Relaxed point defects in Zr12Ni13Si11 (Pm)

Each is one defect in a periodic cell, named by the atoms that it adds and removes. Nearby atoms may have rearranged, and its site needn't be the most stable one. Unless it was free, the lattice is the bulk crystal's, which may come from another functional.

One Zr vacancy (Ni26Si22Zr23), relaxed in r2SCAN:
71
Lattice="6.4264 0 7.2042 0.0604 0 -14.4636 0 11.418 0" pbc="T T T"
Zr 0.183 0 -13.108
Zr 0.144 3.79 -13.099
Zr 0.144 7.628 -13.099
Si 1.557 1.854 -11.681
Si 1.557 9.564 -11.681
Si 1.479 5.709 -11.615
Ni 1.056 0 -10.388
Ni 1.001 3.771 -10.382
Ni 1.001 7.647 -10.382
Zr 3.241 1.805 -9.516
Zr 3.194 5.709 -9.473
Zr 3.241 9.613 -9.516
Si 1.814 0 -8.009
Si 1.811 3.755 -8.048
Si 1.811 7.663 -8.048
Ni 4.17 3.781 -7.708
Ni 4.17 7.637 -7.708
Ni 4.086 0 -7.571
Ni 2.33 1.889 -6.755
Ni 2.331 5.709 -6.793
Ni 2.33 9.529 -6.755
Si 4.693 5.709 -6.47
Si 4.693 1.893 -6.447
Si 4.693 9.525 -6.447
Zr 0.091 3.76 -5.857
Zr 0.091 7.658 -5.857
Zr 0.108 0 -5.822
Zr 3.335 3.808 -4.982
Zr 3.335 7.61 -4.982
Zr 3.423 0 -4.838
Si 1.471 1.893 -4.385
Si 1.459 5.709 -4.422
Si 1.471 9.525 -4.385
Ni 5.596 1.923 -4.117
Ni 5.556 5.709 -4.085
Ni 5.596 9.495 -4.117
Ni 0.99 0 -3.136
Ni 0.952 3.821 -3.141
Ni 0.952 7.597 -3.141
Ni 4.995 0 -2.767
Si 5.054 3.799 -2.846
Si 5.054 7.619 -2.846
Zr 3.178 1.917 -2.246
Zr 3.166 5.709 -2.24
Zr 3.178 9.501 -2.246
Zr 6.308 1.828 -1.378
Zr 6.4 5.709 -1.383
Zr 6.308 9.59 -1.378
Si 1.796 0 -0.83
Si 1.76 3.776 -0.8
Si 1.76 7.642 -0.8
Ni 4.06 0 -0.377
Ni 4.149 3.756 -0.444
Ni 4.149 7.662 -0.444
Ni 2.303 5.709 0.434
Ni 2.27 1.898 0.477
Ni 2.27 9.52 0.477
Si 4.677 5.709 0.755
Si 4.558 1.811 0.906
Si 4.558 9.607 0.906
Zr 3.303 3.845 2.245
Zr 3.303 7.573 2.245
Ni 3.093 0 2.261
Ni 5.512 1.84 3.141
Ni 5.533 5.709 3.145
Ni 5.512 9.578 3.141
Si 5.001 3.77 4.385
Si 5.001 7.648 4.385
Zr 6.303 1.791 5.794
Zr 6.345 5.709 5.847
Zr 6.303 9.627 5.794

One Ni vacancy (Ni25Si22Zr24), relaxed in r2SCAN:
71
Lattice="6.4264 0 7.2042 0.0604 0 -14.4636 0 11.418 0" pbc="T T T"
Zr 0.144 0 -13.095
Zr 0.146 3.79 -13.124
Zr 0.146 7.628 -13.124
Si 1.502 5.709 -11.667
Si 1.516 1.895 -11.637
Si 1.516 9.523 -11.637
Ni 1.038 0 -10.388
Ni 0.974 3.815 -10.397
Ni 0.974 7.603 -10.397
Zr 3.196 1.927 -9.451
Zr 3.182 5.709 -9.503
Zr 3.196 9.491 -9.451
Si 1.81 0 -8.07
Si 1.791 3.794 -8.034
Si 1.791 7.624 -8.034
Ni 4.161 3.807 -7.702
Ni 4.161 7.611 -7.702
Ni 4.062 0 -7.576
Ni 2.323 1.889 -6.758
Ni 2.343 5.709 -6.793
Ni 2.323 9.529 -6.758
Si 4.687 1.901 -6.474
Si 4.704 5.709 -6.453
Si 4.687 9.517 -6.474
Zr 0.145 0 -5.884
Zr 0.102 3.777 -5.87
Zr 0.102 7.641 -5.87
Zr 3.337 3.803 -4.993
Zr 3.337 7.615 -4.993
Zr 3.418 0 -4.848
Si 1.472 1.896 -4.399
Si 1.463 5.709 -4.43
Si 1.472 9.522 -4.399
Ni 5.561 1.942 -4.14
Ni 5.574 5.709 -4.095
Ni 5.561 9.476 -4.14
Ni 0.989 0 -3.161
Ni 0.938 3.815 -3.16
Ni 0.938 7.603 -3.16
Si 5.034 3.814 -2.857
Si 5.034 7.604 -2.857
Ni 4.992 0 -2.789
Zr 3.145 5.709 -2.263
Zr 3.179 1.91 -2.24
Zr 3.179 9.508 -2.24
Zr 6.34 1.856 -1.436
Zr 6.369 5.709 -1.375
Zr 6.34 9.562 -1.436
Si 1.767 0 -0.817
Si 1.748 3.779 -0.825
Si 1.748 7.639 -0.825
Ni 4.126 3.802 -0.469
Ni 4.126 7.616 -0.469
Ni 4.047 0 -0.385
Ni 2.304 5.709 0.427
Ni 2.292 1.883 0.459
Ni 2.292 9.535 0.459
Si 4.655 1.889 0.765
Si 4.668 5.709 0.775
Si 4.655 9.529 0.765
Zr 3.308 3.801 2.239
Zr 3.308 7.617 2.239
Zr 3.408 0 2.35
Ni 5.51 1.827 3.122
Ni 5.534 5.709 3.141
Ni 5.51 9.591 3.122
Si 5.005 3.78 4.37
Si 5.005 7.638 4.37
Zr 6.289 1.785 5.768
Zr 6.336 5.709 5.844
Zr 6.289 9.633 5.768

One Si vacancy (Ni26Si21Zr24), relaxed in r2SCAN:
71
Lattice="6.4264 0 7.2042 0.0604 0 -14.4636 0 11.418 0" pbc="T T T"
Zr 0.136 0 -13.117
Zr 0.145 3.799 -13.122
Zr 0.145 7.619 -13.122
Si 1.512 5.709 -11.674
Si 1.51 1.9 -11.627
Si 1.51 9.519 -11.627
Ni 0.904 0 -10.47
Ni 0.962 3.821 -10.398
Ni 0.962 7.597 -10.398
Zr 3.18 5.709 -9.499
Zr 3.155 1.784 -9.373
Zr 3.155 9.634 -9.373
Si 1.812 3.772 -8.031
Si 1.812 7.646 -8.031
Ni 4.185 3.816 -7.729
Ni 4.185 7.602 -7.729
Ni 4.124 0 -7.606
Ni 2.346 5.709 -6.8
Ni 2.289 1.838 -6.748
Ni 2.289 9.58 -6.748
Si 4.677 1.909 -6.471
Si 4.702 5.709 -6.464
Si 4.677 9.509 -6.471
Zr 0.226 0 -5.958
Zr 0.115 3.793 -5.887
Zr 0.115 7.625 -5.887
Zr 3.326 3.794 -5.013
Zr 3.326 7.624 -5.013
Zr 3.418 0 -4.893
Si 1.463 1.894 -4.392
Si 1.459 5.709 -4.425
Si 1.463 9.524 -4.392
Ni 5.554 1.948 -4.152
Ni 5.554 9.47 -4.152
Ni 5.578 5.709 -4.107
Ni 0.929 0 -3.178
Ni 0.926 3.817 -3.165
Ni 0.926 7.601 -3.165
Si 5.027 3.818 -2.866
Si 5.027 7.6 -2.866
Ni 4.993 0 -2.757
Zr 3.151 5.709 -2.273
Zr 3.186 1.895 -2.249
Zr 3.186 9.523 -2.249
Zr 6.367 1.854 -1.498
Zr 6.367 9.564 -1.498
Zr 6.381 5.709 -1.381
Si 1.786 0 -0.805
Si 1.778 3.788 -0.815
Si 1.778 7.63 -0.815
Ni 4.15 3.795 -0.477
Ni 4.15 7.623 -0.477
Ni 4.114 0 -0.395
Ni 2.312 5.709 0.431
Ni 2.318 1.89 0.459
Ni 2.318 9.528 0.459
Si 4.69 1.886 0.76
Si 4.668 5.709 0.775
Si 4.69 9.532 0.76
Zr 3.317 3.784 2.24
Zr 3.317 7.634 2.24
Zr 3.392 0 2.366
Ni 5.527 1.901 3.091
Ni 5.528 5.709 3.138
Ni 5.527 9.517 3.091
Si 4.974 3.783 4.386
Si 4.974 7.635 4.386
Ni 4.919 0 4.481
Zr 6.315 1.852 5.796
Zr 6.346 5.709 5.829
Zr 6.315 9.566 5.796
